Relaxed structures: P63/mmc NbSe2(0001) on Pnnm FeAs2(001)

6 cells of NbSe2(0001) on 2 of FeAs2(001), with [1-100] along [010]; the film is strained by +0.8% and −0.9% in the plane and +0.1% along its normal. The learned potential PET-MAD placed the film on the substrate, for up to three pairs of terminations. DFT then relaxed up to 6 Å on each side of the interface, with the rest of the substrate held and the rest of the film rigid, and the same atoms of each slab alone.

The interface (64 As, 32 Fe, 12 Nb and 24 Se atoms), relaxed in r2SCAN+rVV10:
132
Lattice="0 5.9521 0 -10.4822 0 0 0 0 48" pbc="T T F"
As -6.957 0.884 7.367
As -1.716 0.884 7.367
As -8.764 5.07 7.365
As -3.522 5.07 7.365
Fe -7.859 2.978 7.494
Fe -2.618 2.978 7.494
Fe -10.479 0.001 8.728
Fe -5.237 0.001 8.728
As -9.552 2.15 8.713
As -4.311 2.15 8.713
As -6.167 3.803 8.713
As -0.926 3.803 8.713
As -6.927 0.822 10.183
As -1.686 0.822 10.183
Fe -7.861 2.977 10.213
Fe -2.62 2.977 10.213
As -8.791 5.133 10.184
As -3.55 5.133 10.184
Fe -10.48 0.001 11.615
Fe -5.239 0.001 11.615
As -9.543 2.162 11.606
As -4.301 2.162 11.606
As -6.179 3.789 11.605
As -0.938 3.789 11.605
As -6.926 0.818 13.038
As -1.685 0.818 13.038
Fe -7.862 2.976 13.038
Fe -2.621 2.976 13.038
As -8.797 5.134 13.038
As -3.556 5.134 13.038
Fe -5.241 0 14.47
Fe 0 0 14.47
As -9.547 2.158 14.47
As -4.306 2.158 14.47
As -6.177 3.794 14.47
As -0.936 3.794 14.47
As -6.926 0.818 15.902
As -1.685 0.818 15.902
Fe -7.862 2.976 15.902
Fe -2.621 2.976 15.902
As -8.797 5.134 15.902
As -3.556 5.134 15.902
Fe -5.241 0 17.334
Fe 0 0 17.334
As -9.547 2.158 17.334
As -4.306 2.158 17.334
As -6.177 3.794 17.334
As -0.936 3.794 17.334
As -6.926 0.818 18.765
As -1.685 0.818 18.765
Fe -7.862 2.976 18.765
Fe -2.621 2.976 18.765
As -8.797 5.134 18.765
As -3.556 5.134 18.765
Fe -5.241 0 20.197
Fe 0 0 20.197
As -9.547 2.158 20.197
As -4.306 2.158 20.197
As -6.177 3.794 20.197
As -0.936 3.794 20.197
As -6.926 0.818 21.629
As -1.685 0.818 21.629
Fe -7.862 2.976 21.629
Fe -2.621 2.976 21.629
As -8.797 5.134 21.629
As -3.556 5.134 21.629
Fe -5.241 0 23.061
Fe 0 0 23.061
As -9.547 2.158 23.061
As -4.306 2.158 23.061
As -6.177 3.794 23.061
As -0.936 3.794 23.061
As -6.918 0.814 24.505
As -1.685 0.813 24.513
Fe -7.858 2.978 24.491
Fe -2.62 2.974 24.504
As -8.804 5.139 24.507
As -3.548 5.138 24.504
Fe -5.214 0.002 25.928
As -9.582 2.151 25.883
As -4.277 2.15 25.924
As -6.135 3.796 25.872
As -0.952 3.799 25.927
Fe -0.019 5.949 25.922
Fe -7.877 2.97 27.242
As -6.934 0.807 27.385
Fe -2.612 2.976 27.387
As -8.812 5.125 27.394
As -1.649 0.818 27.484
As -3.566 5.14 27.454
As -6.205 3.781 28.543
As -9.459 2.17 28.683
Fe -10.394 0.027 28.789
As -4.366 2.132 28.76
As -0.906 3.813 28.814
Fe -5.338 5.916 28.778
Se -6.395 0.063 30.942
Se -8.233 2.963 31.039
Se -10.019 0.012 31.078
Se -2.887 0.011 31.053
Se -4.613 2.953 31.182
Se -1.195 3.043 31.237
Nb -8.146 5.02 32.647
Nb -6.45 1.957 32.695
Nb -4.678 5.04 32.708
Nb -2.934 1.9 32.811
Nb -9.884 1.973 32.791
Nb -1.208 5.043 32.835
Se -6.442 0.009 34.353
Se -8.14 3.03 34.351
Se -4.708 3 34.35
Se -1.175 2.972 34.417
Se -9.86 5.94 34.403
Se -2.987 5.927 34.476
Se -8.182 0.972 37.395
Se -4.688 0.972 37.395
Se -1.194 0.972 37.395
Se -9.929 3.948 37.395
Se -6.435 3.948 37.395
Se -2.941 3.948 37.395
Nb -9.929 1.954 39.044
Nb -6.435 1.954 39.044
Nb -2.941 1.954 39.044
Nb -8.182 4.93 39.044
Nb -4.688 4.93 39.044
Nb -1.194 4.93 39.044
Se -8.186 0.967 40.713
Se -4.691 0.967 40.713
Se -1.197 0.967 40.713
Se -9.933 3.943 40.713
Se -6.439 3.943 40.713
Se -2.945 3.943 40.713

The strained slab of P63/mmc NbSe2(0001) alone (12 Nb and 24 Se atoms), relaxed in r2SCAN+rVV10:
36
Lattice="0 5.9521 0 -10.4822 0 0 0 0 23.04" pbc="T T F"
Se -9.91 0.02 6.731
Se -6.416 0.02 6.731
Se -2.922 0.02 6.731
Se -8.163 2.996 6.731
Se -4.669 2.996 6.731
Se -1.175 2.996 6.731
Nb -9.909 2.011 8.401
Nb -6.415 2.011 8.401
Nb -2.921 2.011 8.401
Nb -8.162 4.987 8.401
Nb -4.668 4.987 8.401
Nb -1.174 4.987 8.401
Se -9.909 0.019 10.048
Se -6.415 0.019 10.048
Se -2.921 0.019 10.048
Se -8.162 2.995 10.048
Se -4.668 2.995 10.048
Se -1.174 2.995 10.048
Se -8.174 1.017 12.991
Se -4.68 1.017 12.991
Se -1.186 1.017 12.991
Se -9.921 3.993 12.991
Se -6.427 3.993 12.991
Se -2.933 3.993 12.991
Nb -9.921 1.999 14.641
Nb -6.427 1.999 14.641
Nb -2.933 1.999 14.641
Nb -8.174 4.975 14.641
Nb -4.679 4.975 14.641
Nb -1.185 4.975 14.641
Se -8.177 1.013 16.309
Se -4.683 1.013 16.309
Se -1.189 1.013 16.309
Se -9.924 3.989 16.309
Se -6.43 3.989 16.309
Se -2.936 3.989 16.309
